Relaxed surfaces of CoSi (P213)

Miller indices refer to the conventional cell with roughly a = 4.4 Å. A slab's termination, or an adsorbate's site, needn't be the most stable one. Unless it was free, the lattice is the bulk crystal's, which may come from another functional.

A (100) slab with Si2 beyond the crystal's formula (18 Co and 20 Si atoms), relaxed in r2SCAN:
38
Lattice="4.383 0 0 0 8.766 0 0 0 23.7004" pbc="T T F"
Si 1.778 2.808 7.128
Si 1.757 6.914 7.112
Co 2.67 4.852 7.198
Si 0.453 4.829 7.722
Si 0.233 0.455 7.856
Co 3.961 2.622 7.908
Co 3.919 7.086 7.925
Co 1.737 1.695 9.16
Si 2.565 8.337 9.24
Si 2.628 3.95 9.267
Co 1.734 6.108 9.276
Si 3.958 1.754 10.04
Co 0.484 3.885 10.116
Si 3.977 6.137 10.056
Co 0.443 8.304 10.115
Co 2.64 0.438 11.403
Si 1.788 2.577 11.44
Co 2.659 4.818 11.404
Si 1.775 6.974 11.455
Si 0.402 0.404 12.246
Co 3.929 2.63 12.288
Si 0.416 4.765 12.258
Co 3.92 7.009 12.303
Co 1.748 1.729 13.581
Co 1.707 6.079 13.587
Si 2.596 8.329 13.649
Si 2.618 3.945 13.655
Si 3.947 6.142 14.434
Co 0.453 8.304 14.427
Si 4.008 1.762 14.457
Co 0.457 3.882 14.537
Co 2.656 0.512 15.779
Si 1.963 2.647 15.841
Co 2.615 4.813 15.788
Si 1.739 7.021 15.979
Co 3.906 7.041 16.504
Si 0.435 0.337 16.592
Si 0.416 4.997 16.569

A (100) slab (14 Co and 14 Si atoms), relaxed in r2SCAN:
28
Lattice="4.383 0 0 0 4.383 0 0 0 28.0834" pbc="T T F"
Si 0.49 2.572 7.113
Co 2.671 1.767 7.154
Si 2.611 3.962 7.735
Co 0.456 0.417 7.943
Si 1.776 1.777 9.245
Co 3.931 2.655 9.231
Si 3.953 0.41 10.056
Co 1.719 3.914 10.111
Co 2.633 1.733 11.397
Si 0.398 2.6 11.445
Co 0.445 0.458 12.307
Si 2.588 3.972 12.255
Si 1.768 1.779 13.632
Co 3.911 2.652 13.585
Si 3.959 0.412 14.451
Co 1.719 3.923 14.499
Co 2.636 1.734 15.777
Si 0.396 2.602 15.828
Si 2.59 3.974 16.638
Co 0.442 0.458 16.686
Si 1.761 1.781 18.028
Co 3.911 2.661 17.973
Si 3.968 0.415 18.839
Co 1.74 3.92 18.853
Co 2.647 1.774 20.14
Si 0.419 2.612 20.348
Co 0.48 0.425 20.929
Si 2.682 4.003 20.97

A (100) slab with Si2 beyond the crystal's formula (12 Co and 14 Si atoms), relaxed in r2SCAN:
26
Lattice="4.383 0 0 0 4.383 0 0 0 27.9895" pbc="T T F"
Si 1.627 1.745 7.118
Si 3.929 0.335 7.791
Co 1.721 3.918 7.88
Co 2.676 1.74 9.171
Si 0.41 2.603 9.206
Si 2.637 3.963 10.004
Co 0.486 0.458 10.074
Si 1.798 1.786 11.4
Co 3.949 2.645 11.361
Si 3.992 0.409 12.211
Co 1.755 3.928 12.256
Co 2.672 1.735 13.539
Si 0.435 2.602 13.588
Si 2.627 3.973 14.401
Co 0.48 0.456 14.451
Co 3.947 2.647 15.734
Si 1.801 1.782 15.778
Si 3.99 0.406 16.59
Co 1.758 3.93 16.628
Co 2.678 1.734 17.915
Si 0.445 2.611 17.986
Co 0.484 0.451 18.819
Si 2.601 3.971 18.783
Co 3.912 2.657 20.109
Si 1.737 1.856 20.198
Si 3.818 0.446 20.872

A (100) slab with Si2 beyond the crystal's formula (20 Co and 22 Si atoms), relaxed in r2SCAN:
42
Lattice="6.1985 0 0 0 6.1985 0 0 0 26.3486" pbc="T T F"
Si 5.395 1.1 7.187
Si 5.524 3.234 8.334
Si 2.478 0.04 8.379
Co 1.413 2.103 8.393
Co 4.639 5.404 8.415
Si 3.077 3.718 8.987
Si 0.089 0.514 9.277
Co 3.984 1.612 9.252
Co 0.929 4.617 9.272
Si 2.113 1.575 10.548
Co 6.159 2.469 10.54
Co 3.1 5.558 10.526
Si 5.212 4.648 10.554
Si 4.636 0.97 11.376
Co 3.744 3.112 11.438
Si 1.561 4.058 11.379
Co 0.661 6.192 11.459
Co 1.554 2.196 12.716
Co 4.653 5.299 12.716
Si 2.528 0.001 12.766
Si 5.618 3.105 12.757
Si 6.197 0.573 13.586
Co 4.004 1.547 13.628
Si 3.098 3.68 13.58
Co 0.901 4.646 13.629
Co 0.006 2.442 14.884
Co 3.09 5.553 14.907
Si 2.142 1.539 14.966
Si 5.23 4.663 14.969
Co 0.643 0.001 15.818
Si 4.625 0.988 15.797
Co 3.732 3.14 15.804
Si 1.553 4.087 15.789
Co 1.584 2.172 17.072
Si 5.686 3.012 17.066
Co 4.588 5.315 17.092
Si 2.482 0.023 17.359
Co 0.797 4.66 17.929
Si 6.161 0.623 17.966
Co 4.098 1.688 17.951
Si 2.966 3.775 18.01
Si 5.1 3.905 19.157

A (100) slab with Si4 beyond the crystal's formula (18 Co and 22 Si atoms), relaxed in r2SCAN:
40
Lattice="6.1985 0 0 0 6.1985 0 0 0 23.7004" pbc="T T F"
Si 1.467 2.334 6.956
Si 5.396 3.175 6.966
Si 2.537 6.066 7.043
Co 4.635 5.265 7.155
Si 6.163 0.534 7.765
Co 3.912 1.55 7.873
Si 3.161 3.736 7.85
Co 0.937 4.608 7.89
Co 0.066 2.408 9.12
Si 2.17 1.501 9.327
Si 5.261 4.633 9.251
Co 3.093 5.568 9.269
Si 4.669 0.953 10.027
Si 1.559 4.055 10.048
Co 3.773 3.085 10.104
Co 0.633 6.188 10.123
Co 1.557 2.199 11.401
Si 5.631 3.092 11.427
Co 4.663 5.28 11.408
Si 2.519 6.178 11.462
Si 0.007 0.576 12.243
Co 3.998 1.546 12.292
Si 3.118 3.67 12.267
Co 0.918 4.63 12.298
Co 0.009 2.464 13.572
Co 3.113 5.527 13.598
Si 2.144 1.545 13.654
Si 5.244 4.625 13.669
Co 0.631 0.006 14.431
Si 4.697 0.93 14.371
Si 1.565 4.036 14.449
Co 3.789 3.034 14.579
Co 1.589 2.162 15.81
Co 4.648 5.384 15.824
Si 5.665 3.135 15.931
Si 2.463 6.138 15.851
Co 0.932 4.663 16.543
Si 0.13 0.563 16.655
Si 3.864 1.634 16.746
Si 3.023 3.904 16.733
